Relaxed point defects in LiInMg2Te4 (I-42m)

Each is one defect in a periodic cell, named by the atoms that it adds and removes. Nearby atoms may have rearranged, and its site needn't be the most stable one. Unless it was free, the lattice is the bulk crystal's, which may come from another functional.

One Te vacancy (In6Li6Mg12Te23, charge +2), relaxed in r2SCAN+rVV10:
47
Lattice="3.2245 -9.6735 -6.3626 3.2245 9.6735 -6.3626 9.6735 -3.2245 6.3626" pbc="T T T"
Mg 6.399 -3.234 -9.676
Mg 10.034 -0.471 -9.086
Mg 6.013 3.592 -9.122
Te 4.775 -4.799 -7.996
Te 7.967 -1.743 -7.916
Te 4.76 1.528 -7.936
In 6.896 -6.016 -6.801
Li 3.257 -3.148 -6.385
Li 9.671 -3.242 -6.326
In 6.467 0.012 -6.31
In 12.9 0.016 -6.307
In 6.455 6.442 -6.307
Te 14.485 -4.797 -4.805
Te 4.797 -1.605 -4.774
Te 11.243 -1.619 -4.794
Te 8.148 1.618 -4.81
Te 4.819 4.771 -4.797
Te 8.089 -4.817 -4.68
Mg 6.533 3.212 -3.254
Mg 9.733 -6.535 -3.197
Mg 12.816 -3.261 -3.218
Mg 6.39 -3.166 -3.173
Mg 3.174 0.011 -3.221
Mg 9.685 -0.006 -3.155
Te 11.28 -11.259 -1.586
Te 8.042 -8.028 -1.564
Te 11.273 -4.884 -1.597
Te 1.638 -1.603 -1.569
Te 8.031 -1.597 -1.595
Te 4.916 1.555 -1.642
Te 11.341 1.602 -1.609
Te 8.014 4.87 -1.592
Te 4.878 -4.851 -1.549
Li 12.695 6.261 -0.214
In 9.679 3.219 -0.055
Li 6.457 -6.451 0.007
In 9.649 -3.243 -0.02
Li 6.516 0.013 -0.001
Li 12.871 -0.027 -0.021
Te 11.338 -7.972 1.537
Te 11.297 -1.605 1.54
Te 8.085 1.578 1.548
Te 8.03 -4.861 1.568
Te 4.903 -1.576 1.554
Mg 9.67 -0.056 3.122
Mg 9.665 -6.404 3.161
Mg 6.47 -3.251 3.175

One Te vacancy (In6Li6Mg12Te23, charge -2), relaxed in r2SCAN+rVV10:
47
Lattice="3.2245 -9.6735 -6.3626 3.2245 9.6735 -6.3626 9.6735 -3.2245 6.3626" pbc="T T T"
Mg 6.449 -3.196 -9.522
Te 4.814 -4.751 -8.001
Te 8.123 -1.606 -7.952
Te 4.853 1.624 -7.927
In 6.429 -0.076 -6.355
Li 3.272 3.26 -6.369
Li 3.414 -9.451 -6.328
In 5.814 -7.083 -6.291
Li 9.539 -3.356 -6.293
Te 7.818 -5.083 -4.919
Te 14.622 -4.7 -4.825
Te 4.807 -1.716 -4.781
Te 11.277 -1.669 -4.781
Te 8.113 1.605 -4.814
Te 4.859 4.874 -4.776
Mg 9.561 -6.408 -3.262
Mg 5.946 -9.143 -3.2
Mg 3.745 -6.954 -3.187
Mg 6.495 -3.362 -3.236
Mg 3.333 0.034 -3.202
Mg 9.677 -0.024 -3.188
Mg 6.467 3.198 -3.206
Mg 12.917 -3.232 -3.146
Te 11.378 -11.248 -1.617
Te 8.058 -8.055 -1.574
Te 4.847 -4.854 -1.55
Te 11.277 -4.902 -1.601
Te 8.02 -1.634 -1.6
Te 1.626 -1.514 -1.585
Te 4.921 1.598 -1.638
Te 11.33 1.623 -1.62
Te 8.06 4.915 -1.635
In 9.741 -9.632 0.034
Li 12.864 -6.554 -0.009
Li 6.502 -6.42 -0.007
In 9.698 -3.221 -0.008
In 3.299 -3.124 0.032
Li 6.396 0.001 -0.027
In 9.727 3.32 -0.037
Te 8.048 1.675 1.502
Te 11.324 -1.57 1.572
Te 11.522 -8.26 1.748
Te 8.08 -4.821 1.651
Te 4.674 -1.338 1.723
Mg 9.705 0.136 3.132
Mg 9.822 -6.486 3.164
Mg 6.407 -3.064 3.151

One Te vacancy (In6Li6Mg12Te23, charge -1, atomic moments summing to 0.4 μB), relaxed in r2SCAN+rVV10:
47
Lattice="3.2245 -9.6735 -6.3626 3.2245 9.6735 -6.3626 9.6735 -3.2245 6.3626" pbc="T T T"
Mg 6.432 -3.265 -9.482
Te 8.104 -1.562 -8.012
Te 4.902 1.642 -8.007
Te 4.849 -4.861 -7.904
Li 3.301 -9.591 -6.385
Li 9.579 -3.287 -6.365
In 6.442 -0.033 -6.363
Li 3.277 3.235 -6.407
In 5.933 -6.944 -6.013
Te 7.922 -4.961 -4.889
Te 14.603 -4.773 -4.785
Te 4.818 -1.675 -4.792
Te 11.262 -1.65 -4.805
Te 8.059 1.632 -4.764
Te 4.836 4.83 -4.769
Mg 6.16 -9.296 -3.253
Mg 3.611 -6.741 -3.255
Mg 9.626 -6.376 -3.255
Mg 6.513 -3.283 -3.229
Mg 12.918 -3.217 -3.184
Mg 3.312 0.032 -3.185
Mg 9.672 -0.008 -3.192
Mg 6.392 3.184 -3.118
Te 11.347 -11.27 -1.619
Te 8.052 -8.01 -1.598
Te 4.88 -4.853 -1.583
Te 11.315 -4.868 -1.597
Te 1.623 -1.562 -1.595
Te 8.038 -1.603 -1.583
Te 11.329 1.611 -1.619
Te 8.056 4.889 -1.623
Te 4.794 1.621 -1.524
In 9.698 -9.656 -0.007
Li 12.896 -6.526 -0.038
Li 6.464 -6.44 0.025
In 3.254 -3.195 0.018
In 9.705 -3.213 -0.01
Li 6.409 0.024 -0.038
In 9.715 3.284 -0.031
Te 8.058 1.648 1.536
Te 8.08 -4.834 1.614
Te 11.342 -1.576 1.568
Te 11.463 -8.207 1.656
Te 4.716 -1.422 1.656
Mg 6.416 -3.131 3.145
Mg 9.776 -6.488 3.152
Mg 9.724 0.097 3.153

One Mg vacancy (In6Li6Mg11Te24, charge -2), relaxed in r2SCAN+rVV10:
47
Lattice="3.2245 -9.6735 -6.3626 3.2245 9.6735 -6.3626 9.6735 -3.2245 6.3626" pbc="T T T"
Mg 6.467 -3.234 -9.541
Te 4.986 1.71 -8.108
Te 4.841 -4.831 -7.932
Te 8.078 -1.629 -7.941
Li 3.33 3.148 -6.467
Li 9.674 -3.216 -6.371
In 6.343 0.034 -6.431
Li 3.303 -9.57 -6.262
In 6.396 -6.547 -6.282
Te 8.087 -4.815 -4.799
Te 14.525 -4.804 -4.754
Te 4.825 -1.656 -4.769
Te 11.281 -1.637 -4.785
Te 8.063 1.613 -4.804
Te 4.833 4.837 -4.809
Te 4.724 -7.9 -4.609
Mg 6.36 -9.622 -3.252
Mg 9.65 -6.436 -3.175
Mg 3.221 -0.038 -3.175
Mg 9.671 -0.006 -3.212
Mg 6.443 3.222 -3.216
Mg 6.397 -3.314 -3.127
Mg 12.944 -3.149 -3.1
Te 4.676 -4.939 -1.757
Te 8.021 -8.049 -1.6
Te 11.325 -4.866 -1.569
Te 8.045 -1.619 -1.597
Te 4.856 1.594 -1.598
Te 11.313 1.596 -1.604
Te 8.056 4.843 -1.595
Te 11.292 -11.275 -1.549
Te 1.565 -1.569 -1.549
Li 6.342 -6.372 -0.112
In 3.315 -3.264 -0.09
In 9.679 -3.238 0.01
Li 6.445 -0.013 -0.009
In 9.708 3.225 0.006
In 9.709 -9.549 0.079
Li 12.822 -6.551 0.099
Te 8.025 -4.865 1.578
Te 4.839 -1.581 1.593
Te 11.329 -1.585 1.572
Te 8.05 1.594 1.59
Te 11.38 -8.187 1.754
Mg 9.747 -6.475 3.12
Mg 6.464 -3.19 3.189
Mg 9.686 -0.006 3.208

One Mg vacancy (In6Li6Mg11Te24, charge -1, atomic moments summing to 0.6 μB), relaxed in r2SCAN+rVV10:
47
Lattice="3.2245 -9.6735 -6.3626 3.2245 9.6735 -6.3626 9.6735 -3.2245 6.3626" pbc="T T T"
Mg 6.472 -3.237 -9.552
Te 5.004 1.706 -8.152
Te 4.844 -4.829 -7.938
Te 8.08 -1.631 -7.942
Li 3.337 3.154 -6.478
Li 9.676 -3.228 -6.37
In 6.366 0.038 -6.432
Li 3.244 -9.59 -6.277
In 6.402 -6.505 -6.28
Li 3.215 -3.304 -6.288
Te 8.086 -4.81 -4.774
Te 14.525 -4.817 -4.762
Te 11.275 -1.654 -4.772
Te 4.826 -1.63 -4.771
Te 8.057 1.628 -4.808
Te 4.831 4.823 -4.816
Te 4.713 -7.937 -4.627
Mg 6.392 -9.623 -3.197
Mg 9.67 -6.444 -3.173
Mg 3.219 -0.011 -3.178
Mg 9.657 -0.006 -3.214
Mg 6.431 3.22 -3.198
Mg 6.4 -3.285 -3.129
Mg 12.944 -3.185 -3.106
Te 4.628 -4.917 -1.796
Te 11.3 -11.284 -1.573
Te 8.047 -8.036 -1.56
Te 11.326 -4.877 -1.554
Te 8.042 -1.616 -1.59
Te 4.84 1.597 -1.571
Te 11.302 1.579 -1.597
Te 8.053 4.843 -1.596
Te 1.574 -1.556 -1.547
Li 6.325 -6.376 -0.116
In 3.296 -3.247 -0.062
In 9.682 -3.233 0.009
Li 6.448 -0.008 -0.007
In 9.694 3.221 0.005
In 9.713 -9.623 0.081
Te 8.028 -4.881 1.564
Te 4.84 -1.571 1.595
Te 11.336 -1.579 1.555
Te 8.051 1.589 1.589
Te 11.396 -8.149 1.733
Mg 9.715 -6.466 3.184
Mg 6.457 -3.206 3.183
Mg 9.697 -0.003 3.19

One In vacancy (In5Li6Mg12Te24, charge -3), relaxed in r2SCAN+rVV10:
47
Lattice="3.2245 -9.6735 -6.3626 3.2245 9.6735 -6.3626 9.6735 -3.2245 6.3626" pbc="T T T"
Li 6.435 0.005 -12.665
Mg 6.617 -3.152 -9.468
Mg 9.588 -0.146 -9.489
Mg 6.309 3.158 -9.466
Te 4.841 -4.802 -7.972
Te 7.982 -1.515 -7.859
Te 4.923 1.541 -7.854
Li 9.56 -3.139 -6.461
In 6.447 -6.462 -6.366
Li 3.318 3.122 -6.438
In 6.46 6.381 -6.363
Li 3.32 -3.12 -6.307
In 12.846 0.025 -6.34
Li 9.595 3.128 -6.276
Te 4.92 -1.52 -4.88
Te 7.984 1.525 -4.882
Te 8.06 -4.805 -4.768
Te 11.225 -1.624 -4.785
Te 4.83 4.783 -4.765
Te 4.825 -8.06 -4.741
Te 14.521 -4.816 -4.703
Mg 6.296 -3.149 -3.269
Mg 3.309 -0.15 -3.252
Mg 9.598 0.138 -3.269
Mg 6.592 3.139 -3.274
Mg 9.666 -6.429 -3.191
Mg 12.916 3.204 -3.161
Mg 9.656 6.436 -3.187
Mg 12.963 -3.045 -3.106
Te 11.286 -11.294 -1.578
Te 8.027 -8.055 -1.636
Te 4.864 -4.889 -1.602
Te 11.317 -4.832 -1.619
Te 8.06 -1.615 -1.638
Te 4.84 1.611 -1.633
Te 8.029 4.868 -1.556
Te 1.587 -1.595 -1.542
Te 11.323 1.573 -1.55
Li 6.462 0.006 -0.08
In 9.681 -3.212 -0.018
In 9.721 3.265 0.003
Te 11.323 -8.01 1.541
Te 4.88 -1.591 1.542
Te 8.053 -4.87 1.585
Te 11.311 -1.62 1.616
Te 8.052 1.599 1.569
Mg 9.693 0.004 3.186

One In vacancy (In5Li6Mg12Te24, charge -2, atomic moments summing to 0.6 μB), relaxed in r2SCAN+rVV10:
47
Lattice="3.2245 -9.6735 -6.3626 3.2245 9.6735 -6.3626 9.6735 -3.2245 6.3626" pbc="T T T"
Li 6.445 0.006 -12.7
Mg 6.553 -3.148 -9.502
Mg 9.601 -0.083 -9.509
Mg 6.383 3.156 -9.494
Te 4.838 -4.789 -7.966
Te 7.9 -1.429 -7.89
Te 4.986 1.455 -7.903
In 6.461 -6.438 -6.374
Li 9.547 -3.092 -6.44
Li 3.345 3.083 -6.403
In 6.453 6.401 -6.363
Li 3.339 -3.107 -6.305
Li 9.556 3.101 -6.29
Te 4.961 -1.468 -4.86
Te 7.925 1.46 -4.859
Te 4.838 -8.059 -4.78
Te 8.069 -4.782 -4.776
Te 14.517 -4.821 -4.762
Te 11.249 -1.605 -4.778
Te 4.831 4.793 -4.755
Mg 9.663 -6.423 -3.192
Mg 6.342 -3.138 -3.247
Mg 3.304 -0.108 -3.231
Mg 9.597 0.102 -3.242
Mg 6.562 3.138 -3.249
Mg 12.908 3.206 -3.164
Mg 9.663 6.434 -3.179
Mg 12.946 -3.124 -3.148
Te 11.298 -11.289 -1.587
Te 8.032 -8.044 -1.615
Te 4.865 -4.869 -1.602
Te 11.317 -4.845 -1.602
Te 1.595 -1.596 -1.564
Te 8.058 -1.614 -1.599
Te 11.332 1.549 -1.56
Te 4.846 1.612 -1.609
Te 8.016 4.869 -1.563
In 9.658 -9.639 0.016
In 9.667 -3.236 -0.002
Li 6.445 -0.002 -0.046
In 9.699 3.235 -0.01
Te 11.342 -8.017 1.574
Te 8.026 -4.894 1.586
Te 4.859 -1.598 1.572
Te 11.309 -1.628 1.609
Te 8.043 1.596 1.577
Mg 9.698 0.01 3.181

One interstitial Te atom (In6Li6Mg12Te25, charge -2), loosely relaxed in r2SCAN+rVV10:
49
Lattice="3.2245 -9.6735 -6.3626 3.2245 9.6735 -6.3626 9.6735 -3.2245 6.3626" pbc="T T T"
Mg 6.2 -3.081 -9.692
Mg 6.46 3.155 -9.582
Mg 9.721 -0.064 -9.428
Te 8.045 -1.727 -7.96
Te 4.809 1.541 -7.997
Te 5.19 -5.061 -7.727
In 6.49 -0.024 -6.391
Li 9.636 -3.237 -6.273
In 12.901 -0.032 -6.293
In 6.373 6.355 -6.348
In 6.777 -6.621 -6.197
Te 14.961 -4.412 -5.331
Te 4.831 -1.696 -4.883
Te 8.117 1.629 -4.794
Te 4.954 -8.144 -4.705
Te 11.325 -1.693 -4.692
Te 4.715 4.786 -4.743
Te 8.29 -4.928 -4.585
Mg 3.224 0.01 -3.368
Mg 13.069 -3.501 -3.314
Mg 6.44 -3.338 -3.257
Mg 10.051 -6.592 -3.155
Te 12.958 -6.37 -3.232
Mg 6.467 3.24 -3.168
Mg 12.879 3.193 -3.173
Mg 9.681 -0.026 -3.136
Mg 9.633 6.451 -3.006
Te 11.314 -11.095 -1.7
Te 1.723 -1.641 -1.727
Te 7.905 -1.601 -1.686
Te 4.9 1.466 -1.726
Te 8.142 -8.035 -1.572
Te 4.839 -4.914 -1.584
Te 11.292 1.587 -1.538
Te 8.001 4.834 -1.467
Te 11.059 -4.529 -1.311
Li 0.378 0.372 -0.428
Li 12.916 -6.468 -0.256
Li 6.113 -0.333 -0.218
Li 6.512 -6.45 -0.017
Li 12.853 -0.105 -0.014
In 9.437 -3.002 0.208
In 9.682 3.225 0.21
Te 7.673 1.237 1.155
Te 11.348 -8.027 1.57
Te 4.778 -1.729 1.639
Te 7.931 -4.84 1.725
Te 11.17 -1.43 1.738
Mg 9.57 0.418 3.133

One interstitial Te atom (In6Li6Mg12Te25, charge -1, atomic moments summing to 0.6 μB), loosely relaxed in r2SCAN+rVV10:
49
Lattice="3.2245 -9.6735 -6.3626 3.2245 9.6735 -6.3626 9.6735 -3.2245 6.3626" pbc="T T T"
Te 5.7 -0.763 -10.878
Mg 6.45 -3.028 -9.452
Mg 6.41 3.091 -9.508
Mg 9.699 -0.01 -9.449
Te 4.995 -4.83 -7.793
Te 8.238 -1.656 -7.737
Te 4.787 1.699 -7.714
In 6.345 6.329 -6.357
Li 3.269 -3.252 -6.312
In 6.501 -0.008 -6.306
In 12.915 -0.027 -6.349
In 6.632 -6.439 -6.236
Li 9.797 -3.306 -6.249
Te 4.916 -8.089 -4.769
Te 11.421 -1.752 -4.736
Te 4.872 -1.654 -4.726
Te 8.134 1.638 -4.745
Te 4.63 4.853 -4.745
Te 8.289 -4.859 -4.644
Te 13.166 -6.2 -4.118
Mg 9.698 -0.144 -3.268
Mg 3.184 0.009 -3.258
Mg 6.358 3.236 -3.293
Mg 10.038 -6.542 -3.247
Mg 6.476 -3.352 -3.185
Mg 12.844 3.168 -3.203
Mg 13.091 -3.295 -3.074
Mg 9.695 6.472 -3.135
Te 11.346 -11.124 -1.723
Te 1.624 -1.673 -1.682
Te 4.815 1.589 -1.685
Te 7.962 4.829 -1.671
Te 8.164 -8.002 -1.611
Te 4.82 -4.928 -1.58
Te 8.036 -1.677 -1.64
Te 11.239 1.497 -1.646
Te 11.301 -4.769 -1.397
Li 0.243 0.262 -0.381
Li 6.013 -0.429 -0.349
In 9.148 2.738 -0.27
Li 6.484 -6.494 -0.043
In 9.614 -3.191 0.115
Li 12.74 0.002 0.099
Te 7.49 1.069 1.281
Te 11.323 -8.096 1.632
Te 7.97 -4.88 1.625
Te 4.716 -1.732 1.621
Te 11.168 -1.51 1.709
Mg 9.623 0.433 3.059

One interstitial Te atom (In6Li6Mg12Te25, charge -3, atomic moments summing to 0.6 μB), loosely relaxed in r2SCAN+rVV10:
49
Lattice="3.2245 -9.6735 -6.3626 3.2245 9.6735 -6.3626 9.6735 -3.2245 6.3626" pbc="T T T"
Mg 6.187 -3.08 -9.666
Mg 6.458 3.146 -9.609
Mg 9.734 -0.075 -9.427
Te 4.793 1.573 -7.994
Te 8.072 -1.745 -7.949
Te 5.241 -5.068 -7.688
In 6.487 -0.021 -6.435
In 6.343 6.35 -6.353
Li 9.63 -3.257 -6.289
In 12.907 -0.067 -6.292
In 6.852 -6.616 -6.178
Te 15.024 -4.349 -5.191
Te 4.834 -1.684 -4.887
Te 8.097 1.625 -4.807
Te 4.653 4.78 -4.787
Te 5.005 -8.127 -4.706
Te 11.327 -1.752 -4.721
Te 8.329 -4.911 -4.54
Mg 3.218 0.015 -3.365
Mg 13.073 -3.524 -3.28
Mg 6.445 -3.323 -3.257
Mg 9.712 -0.041 -3.195
Mg 6.432 3.273 -3.219
Mg 10.062 -6.602 -3.088
Te 12.95 -6.388 -3.148
Mg 9.59 6.468 -3.028
Te 11.326 -11.143 -1.682
Te 1.699 -1.642 -1.745
Te 7.903 -1.561 -1.703
Te 4.924 1.466 -1.746
Te 11.371 1.513 -1.662
Te 4.826 -4.91 -1.602
Te 7.911 4.887 -1.555
Te 8.117 -8.044 -1.524
Te 11.059 -4.505 -1.252
Li 0.388 0.354 -0.377
Li 12.952 -6.455 -0.284
Li 6.12 -0.314 -0.226
Li 6.485 -6.436 0.003
Li 12.823 -0.111 -0.042
In 9.42 -2.954 0.214
In 9.668 3.198 0.179
Te 7.574 1.172 1.294
Te 11.395 -8.032 1.5
Te 4.768 -1.708 1.584
Te 7.925 -4.819 1.721
Te 11.166 -1.402 1.762
Mg 9.677 -6.508 3.124
Mg 9.555 0.431 3.181

Te in place of one Li atom (In6Li5Mg12Te25, charge -1), loosely relaxed in r2SCAN+rVV10:
48
Lattice="3.2245 -9.6735 -6.3626 3.2245 9.6735 -6.3626 9.6735 -3.2245 6.3626" pbc="T T T"
Te 7.06 0.677 -11.14
Mg 6.395 -3.133 -9.648
Mg 9.399 -0.083 -9.633
Mg 6.298 2.931 -9.568
Te 4.773 -4.793 -8.122
Te 8.026 -1.75 -7.858
Te 4.645 1.562 -7.759
In 6.811 -6.113 -6.792
Li 9.921 -3.089 -6.446
In 6.39 -0.08 -6.321
Te 14.418 -4.8 -4.855
Te 8.342 -4.607 -4.888
Te 8.128 1.566 -4.862
Te 4.778 4.861 -4.805
Te 4.761 -1.723 -4.74
Te 11.341 -1.623 -4.703
Te 5.814 -7.079 -4.448
Mg 6.494 3.224 -3.369
Mg 9.549 -6.547 -3.246
Mg 6.399 -3.402 -3.231
Mg 3.091 -0.094 -3.202
Mg 9.623 -0.074 -3.177
Mg 12.852 -3.32 -3.103
Te 4.906 1.563 -1.816
Te 8.024 4.832 -1.695
Te 11.305 -11.413 -1.574
Te 8.012 -8.228 -1.611
Te 11.21 -4.994 -1.59
Te 4.682 -4.925 -1.601
Te 7.955 -1.69 -1.619
Te 1.44 -1.556 -1.559
Te 11.263 1.56 -1.622
Li 6.446 -6.496 -0.136
In 3.144 -3.18 -0.091
Li 6.37 -0.021 -0.063
In 9.615 3.196 -0.064
In 9.73 -9.726 -0.024
Li 12.891 -6.541 -0.011
In 9.602 -3.313 -0.031
Li 12.78 0.032 0.09
Te 4.75 -1.561 1.543
Te 7.985 1.551 1.525
Te 11.337 -8.118 1.606
Te 7.966 -4.923 1.556
Te 11.202 -1.656 1.558
Mg 6.424 -3.164 3.11
Mg 9.686 -6.475 3.153
Mg 9.549 -0.094 3.161

Te in place of one Mg atom (In6Li6Mg11Te25, charge +1, atomic moments summing to 0.6 μB), loosely relaxed in r2SCAN+rVV10:
48
Lattice="3.2245 -9.6735 -6.3626 3.2245 9.6735 -6.3626 9.6735 -3.2245 6.3626" pbc="T T T"
Te 6.075 2.822 -9.922
Mg 6.447 -3.222 -9.544
Mg 9.731 -0.07 -9.477
Te 4.838 -4.836 -7.953
Te 8.085 -1.655 -7.924
Te 4.678 1.471 -7.702
In 6.578 -6.379 -6.427
Li 3.344 -3.152 -6.439
Li 9.649 3.239 -6.355
Li 9.714 -3.205 -6.335
Li 3.186 3.333 -6.282
In 6.557 -0.077 -6.225
Te 5.028 -8.275 -4.989
Te 8.108 -4.778 -4.756
Te 14.543 -4.802 -4.767
Te 11.302 -1.593 -4.753
Te 4.845 4.843 -4.752
Te 4.817 -1.644 -4.726
Te 8.136 1.65 -4.741
Mg 9.68 -6.459 -3.201
Mg 12.858 -3.281 -3.187
Mg 3.229 0.034 -3.177
Mg 6.485 3.25 -3.177
Mg 6.432 -3.254 -3.141
Mg 9.686 -0.008 -3.14
Mg 12.827 3.316 -3.098
Te 11.293 -11.254 -1.571
Te 7.988 -7.984 -1.605
Te 4.799 -4.89 -1.584
Te 11.282 -4.882 -1.565
Te 1.615 -1.565 -1.581
Te 8.04 -1.61 -1.575
Te 4.916 1.589 -1.606
Te 11.304 1.607 -1.559
Te 8.05 4.88 -1.561
In 9.604 -9.63 -0.056
Li 12.826 6.412 -0.068
In 3.231 -3.203 0.013
In 9.673 -3.222 0.012
Li 6.479 0.003 -0.004
In 9.668 3.241 0.018
Te 11.185 -7.813 1.443
Te 8.015 -4.835 1.581
Te 4.893 -1.581 1.574
Te 11.312 -1.586 1.577
Te 8.051 1.592 1.585
Mg 6.452 -3.205 3.201
Mg 9.68 -0.001 3.17

Li in place of one Te atom (In6Li7Mg12Te23, charge +3), relaxed in r2SCAN+rVV10:
48
Lattice="3.2245 -9.6735 -6.3626 3.2245 9.6735 -6.3626 9.6735 -3.2245 6.3626" pbc="T T T"
Mg 6.531 -3.257 -9.846
Mg 10.017 -0.335 -9.096
Mg 5.588 4.065 -8.317
Te 4.91 -4.723 -8.08
Te 4.872 1.433 -8.061
Te 8.067 -1.812 -7.997
In 6.991 -5.994 -6.856
Li 9.775 -3.27 -6.364
In 6.55 -0.095 -6.37
Li 3.339 -3.306 -6.299
In 12.821 0.141 -6.287
Li 9.699 3.311 -6.25
Te 4.968 4.766 -5.049
Te 8.222 1.526 -4.865
Te 14.534 -4.728 -4.815
Te 11.346 -1.671 -4.76
Te 4.855 -1.631 -4.811
Te 8.165 -4.813 -4.709
Li 14.808 -1.539 -4.573
Mg 6.617 3.2 -3.379
Mg 3.283 0.024 -3.251
Mg 9.786 -6.54 -3.236
Mg 6.452 -3.182 -3.207
Mg 12.73 -3.437 -3.089
Mg 9.759 -0.036 -3.148
Te 5.013 1.6 -1.71
Te 8.086 4.855 -1.667
Te 1.806 -1.675 -1.634
Te 8.099 -1.628 -1.61
Te 11.453 1.608 -1.641
Te 11.358 -11.137 -1.452
Te 8.039 -7.912 -1.533
Te 4.956 -4.836 -1.545
Te 11.268 -5.032 -1.448
Li 12.519 5.914 -0.645
Li 12.845 -0.2 -0.088
Li 6.634 0.086 -0.085
In 9.747 3.233 -0.099
In 9.671 -3.249 0.013
In 3.52 -3.083 0.092
Te 8.192 1.599 1.535
Te 11.322 -1.623 1.577
Te 5.057 -1.388 1.623
Te 11.501 -8.216 1.699
Te 8.074 -4.801 1.684
Mg 9.791 -6.433 3.067
Mg 9.759 -0.012 3.155
Mg 6.541 -3.121 3.263

Li in place of one Te atom (In6Li7Mg12Te23, charge -1), relaxed in r2SCAN+rVV10:
48
Lattice="3.2245 -9.6735 -6.3626 3.2245 9.6735 -6.3626 9.6735 -3.2245 6.3626" pbc="T T T"
Mg 6.516 -3.109 -9.495
Te 4.871 -4.659 -7.982
Te 8.171 -1.561 -7.876
Te 4.902 1.659 -7.86
In 5.938 -6.931 -6.275
Li 3.259 -3.274 -6.318
In 6.48 -0.027 -6.274
Li 3.335 3.321 -6.331
Li 9.588 -3.319 -6.25
In 12.958 0.055 -6.244
Li 3.842 -9.003 -6.045
Te 7.882 -5.027 -4.851
Te 14.677 -4.626 -4.84
Te 4.851 -1.667 -4.704
Te 11.303 -1.645 -4.7
Te 8.175 1.653 -4.747
Te 4.904 4.916 -4.709
Mg 9.593 -6.36 -3.164
Mg 6.546 -3.304 -3.173
Mg 3.397 0.119 -3.16
Mg 6.554 3.268 -3.151
Mg 5.98 -9.121 -3.127
Mg 3.772 -6.915 -3.114
Mg 12.971 -3.189 -3.084
Mg 9.727 0.029 -3.11
Te 4.988 1.679 -1.594
Te 11.389 1.715 -1.558
Te 8.172 4.977 -1.567
Te 11.427 -11.217 -1.548
Te 8.085 -8.017 -1.496
Te 11.331 -4.862 -1.528
Te 4.892 -4.806 -1.493
Te 8.08 -1.595 -1.524
Te 1.648 -1.438 -1.533
Li 11.732 5.341 -1.35
Li 6.435 0.041 -0.013
Li 6.554 -6.352 0.098
In 9.766 -3.167 0.067
In 3.311 -3.106 0.086
In 9.705 3.285 0.099
Te 11.395 -1.501 1.615
Te 8.046 1.664 1.611
Te 4.661 -1.246 1.723
Te 11.605 -8.268 1.755
Te 8.157 -4.743 1.804
Mg 6.371 -2.915 3.136
Mg 9.962 -6.518 3.16
Mg 9.791 0.166 3.194

Mg in place of one Te atom (In6Li6Mg13Te23, charge +4), relaxed in r2SCAN+rVV10:
48
Lattice="3.2245 -9.6735 -6.3626 3.2245 9.6735 -6.3626 9.6735 -3.2245 6.3626" pbc="T T T"
Mg 6.358 -3.472 -9.73
Mg 6.303 -0.137 -9.512
Mg 5.972 3.797 -9.016
Mg 10.219 -0.505 -8.946
Te 7.916 -1.679 -7.961
Te 4.813 1.515 -7.969
Te 4.784 -4.861 -7.946
In 6.921 -6.062 -6.769
Li 3.309 -3.114 -6.452
Li 9.757 -3.307 -6.292
In 6.467 0.023 -6.039
Te 11.248 -1.526 -4.902
Te 4.876 4.746 -4.883
Te 14.434 -4.848 -4.788
Te 8.211 1.695 -4.793
Te 8.098 -4.761 -4.707
Te 4.756 -1.636 -4.721
Mg 12.61 -3.243 -3.276
Mg 9.741 -6.477 -3.241
Mg 9.718 0.003 -3.17
Mg 3.187 0.07 -3.177
Mg 6.528 3.236 -3.243
Mg 6.43 -3.149 -3.137
Te 11.41 1.667 -1.713
Te 8.048 4.938 -1.656
Te 11.294 -11.206 -1.612
Te 8.084 -7.951 -1.567
Te 11.268 -4.878 -1.586
Te 1.67 -1.579 -1.562
Te 8.057 -1.536 -1.603
Te 4.976 1.558 -1.625
Te 4.929 -4.817 -1.51
Li 12.525 6.116 -0.433
In 9.556 3.09 -0.254
In 9.756 -9.552 0.021
Li 6.51 -6.409 -0.014
In 9.655 -3.199 -0.046
Li 6.558 0.039 0.026
Li 12.776 0.085 -0.015
In 3.287 -3.169 0.058
Te 11.42 -7.922 1.52
Te 8.046 -4.811 1.536
Te 11.361 -1.604 1.489
Te 4.902 -1.498 1.564
Te 8.14 1.602 1.573
Mg 9.746 -6.304 3.07
Mg 6.518 -3.172 3.107
Mg 9.745 -0.085 3.095

In in place of one Te atom (In7Li6Mg12Te23, charge +1), relaxed in r2SCAN+rVV10:
48
Lattice="3.2245 -9.6735 -6.3626 3.2245 9.6735 -6.3626 9.6735 -3.2245 6.3626" pbc="T T T"
Mg 6.388 -3.252 -9.651
Mg 6.067 3.498 -9.054
Mg 10.023 -0.514 -9.001
Te 4.769 -4.819 -8.115
Te 4.717 1.503 -7.862
Te 7.972 -1.8 -7.841
In 5.797 -7.118 -6.703
Li 3.395 -9.464 -6.357
Li 9.678 3.207 -6.364
In 13.01 -0.091 -6.262
In 6.453 -0.033 -6.273
Li 9.539 -3.449 -6.232
Te 14.621 -4.694 -4.868
Te 4.772 -1.742 -4.867
Te 7.686 -5.218 -4.844
Te 11.237 -1.682 -4.796
Te 8.119 1.633 -4.799
Te 4.848 4.858 -4.845
In 5.727 -7.214 -3.699
Mg 9.64 -6.479 -3.304
Mg 6.453 -3.267 -3.277
Mg 3.285 -0.004 -3.322
Mg 12.866 -3.308 -3.229
Mg 9.703 0.009 -3.184
Mg 6.477 3.275 -3.235
Te 4.875 1.601 -1.783
Te 11.242 -4.921 -1.662
Te 8.031 -1.632 -1.686
Te 11.38 -11.258 -1.63
Te 1.619 -1.475 -1.612
Te 11.346 1.639 -1.626
Te 8.043 4.955 -1.637
Te 8.134 -8.083 -1.507
Te 4.854 -4.758 -1.49
Li 12.902 -6.518 -0.164
Li 6.473 0.088 -0.212
In 9.672 -3.229 -0.083
In 9.736 3.342 -0.087
Li 12.839 0.013 0.026
In 3.193 -3.052 0.056
Te 8.025 1.679 1.387
Te 8.049 -4.853 1.527
Te 11.247 -1.605 1.539
Te 11.39 -8.024 1.605
Te 4.928 -1.441 1.555
Mg 9.607 0.106 3.018
Mg 6.514 -3.19 3.128
Mg 9.697 -6.37 3.163
